Relaxed crystal structures

NbBeB (P63/mmc), relaxed in r2SCAN:
{"group": "P6_3/mmc", "cell": {"a": 3.271, "c": 6.516}, "sites": [["Nb", "2a", 0, 0, 0], ["Be", "2c", "1/3", "2/3", 0.25], ["B", "2d", "1/3", "2/3", 0.75]]}

Zr2NbB6 (P6/mmm), relaxed in r2SCAN:
{"group": "P6/mmm", "cell": {"a": 5.44, "c": 3.48}, "sites": [["Nb", "1a", 0, 0, 0], ["Zr", "2c", "1/3", "2/3", 0], ["B", "6k", 0.3305, 0, 0.5]]}

Ti2NbB6 (C2/m), relaxed in r2SCAN:
{"group": "C2/m", "cell": {"a": 8.39, "b": 3.053, "c": 6.207, "beta": 97.5}, "sites": [["Nb", "2a", 0, 0, 0], ["Ti", "4i", 0.3332, 0, 0.3325], ["B", "4i", 0.0572, 0, 0.3925], ["B", "4i", 0.7236, 0, 0.0583], ["B", "4i", 0.3856, 0, 0.7162]]}
